Relaxed structures: Fm-3m Ir(100) on Fd-3m C(100)

4 cells of Ir(100) on 5 of C(100), with [01-1] along [01-3]; the film is strained by +3.8% and +3.8% in the plane and −2.6% along its normal. The learned potential PET-MAD placed the film on the substrate, for up to three pairs of terminations. DFT then relaxed up to 6 Å on each side of the interface, with the rest of the substrate held and the rest of the film rigid, and the same atoms of each slab alone.

The interface (C80H10Ir28), relaxed in r2SCAN+rVV10:
118
Lattice="2.5165 5.0329 0 -5.0329 2.5165 0 0 0 40.32" pbc="T T F"
H -0.246 1.26 6.546
H -2.762 3.776 6.546
H -0.246 3.776 6.546
H -2.762 6.292 6.546
H -0.246 6.293 6.546
H -1.362 1.256 7.311
H -3.878 3.772 7.311
H -1.362 3.772 7.311
H 1.154 3.772 7.311
H -1.362 6.288 7.311
C -2.368 1.259 7.563
C 0.148 1.259 7.563
C -2.368 3.776 7.563
C 0.148 3.776 7.563
C -2.368 6.292 7.563
C -2.522 2.517 8.398
C -0.005 2.517 8.398
C -2.522 5.034 8.398
C -0.005 5.033 8.398
C 2.511 5.034 8.398
C -3.776 2.517 9.297
C -1.26 2.517 9.297
C 1.256 2.517 9.297
C -1.26 5.033 9.297
C 1.256 5.033 9.297
C -1.258 1.258 10.18
C -3.774 3.774 10.18
C -1.258 3.775 10.18
C 1.259 3.775 10.18
C -1.258 6.291 10.18
C -2.517 1.258 11.068
C 0 1.258 11.068
C -2.517 3.774 11.068
C 0 3.774 11.068
C -2.517 6.291 11.068
C 0 0 11.954
C -2.517 2.517 11.954
C 0 2.517 11.954
C -2.517 5.033 11.954
C 0 5.033 11.954
C -3.775 2.517 12.844
C -1.258 2.517 12.844
C 1.258 2.517 12.844
C -1.258 5.033 12.844
C 1.258 5.033 12.844
C -1.258 1.258 13.733
C -3.775 3.775 13.733
C -1.258 3.775 13.733
C 1.258 3.775 13.733
C -1.258 6.291 13.733
C -2.516 1.258 14.623
C 0 1.258 14.623
C -2.517 3.775 14.623
C 0 3.775 14.623
C -2.517 6.291 14.623
C 0 0 15.513
C -2.517 2.517 15.513
C 0 2.517 15.513
C -2.517 5.033 15.513
C 0 5.033 15.513
C -3.775 2.517 16.402
C -1.258 2.517 16.402
C 1.258 2.517 16.402
C -1.258 5.033 16.402
C 1.258 5.033 16.402
C -1.254 1.249 17.296
C -3.775 3.778 17.294
C -1.256 3.773 17.293
C 1.255 3.782 17.294
C -1.256 6.291 17.28
C 0 1.264 18.206
C -2.514 3.772 18.169
C -0.003 3.775 18.206
C -2.508 6.31 18.163
C -0.003 6.268 18.171
C -2.516 2.468 19.028
C -2.507 5.075 19.015
C -5.01 2.524 19.085
C -0.01 2.528 19.109
C -0.016 5.017 19.105
C -3.722 2.503 19.966
C -1.319 2.507 19.989
C -3.731 5.047 19.951
C -1.318 5.039 19.995
C 1.255 5.036 20.007
C -3.404 3.78 20.748
C -1.746 3.768 20.795
C 1.39 3.766 20.795
C -1.22 1.267 20.869
C -1.254 6.292 20.861
Ir 0.226 1.503 22.3
Ir -2.654 6.425 22.434
Ir 0.035 6.091 22.507
Ir -1.449 3.612 22.802
Ir -3.356 2.853 24.505
Ir 0.509 4.128 24.498
Ir -0.799 1.625 24.639
Ir -2.035 5.348 24.654
Ir 1.103 2.226 26.392
Ir -1.425 3.46 26.432
Ir 2.343 4.75 26.383
Ir -0.166 5.977 26.417
Ir -0.795 1.582 28.268
Ir -3.312 2.84 28.268
Ir 0.463 4.098 28.268
Ir -2.054 5.356 28.268
Ir 1.092 2.21 30.146
Ir -1.425 3.469 30.146
Ir 2.35 4.727 30.146
Ir -0.166 5.985 30.146
Ir -0.795 1.579 32.029
Ir -3.311 2.837 32.029
Ir 0.463 4.095 32.029
Ir -2.053 5.354 32.029
Ir 1.095 2.207 33.772
Ir -1.421 3.466 33.772
Ir 2.353 4.724 33.772
Ir -0.163 5.982 33.772

The strained slab of Fm-3m Ir(100) alone (Ir28), relaxed in r2SCAN+rVV10:
28
Lattice="2.5165 5.0329 0 -5.0329 2.5165 0 0 0 25.6" pbc="T T F"
Ir 1.107 2.256 7.321
Ir -1.409 3.514 7.321
Ir 2.365 4.773 7.321
Ir -0.151 6.031 7.321
Ir -0.78 1.627 9.054
Ir -3.296 2.885 9.054
Ir 0.478 4.143 9.054
Ir -2.038 5.401 9.054
Ir 1.108 2.256 10.942
Ir -1.409 3.514 10.942
Ir 2.366 4.772 10.942
Ir -0.151 6.031 10.942
Ir -0.78 1.627 12.8
Ir -3.296 2.885 12.8
Ir 0.478 4.144 12.8
Ir -2.038 5.402 12.8
Ir 1.107 2.256 14.678
Ir -1.409 3.514 14.678
Ir 2.365 4.772 14.678
Ir -0.151 6.031 14.678
Ir -0.78 1.624 16.561
Ir -3.296 2.883 16.561
Ir 0.479 4.141 16.561
Ir -2.038 5.399 16.561
Ir 1.11 2.253 18.304
Ir -1.406 3.511 18.304
Ir 2.369 4.769 18.304
Ir -0.148 6.027 18.304
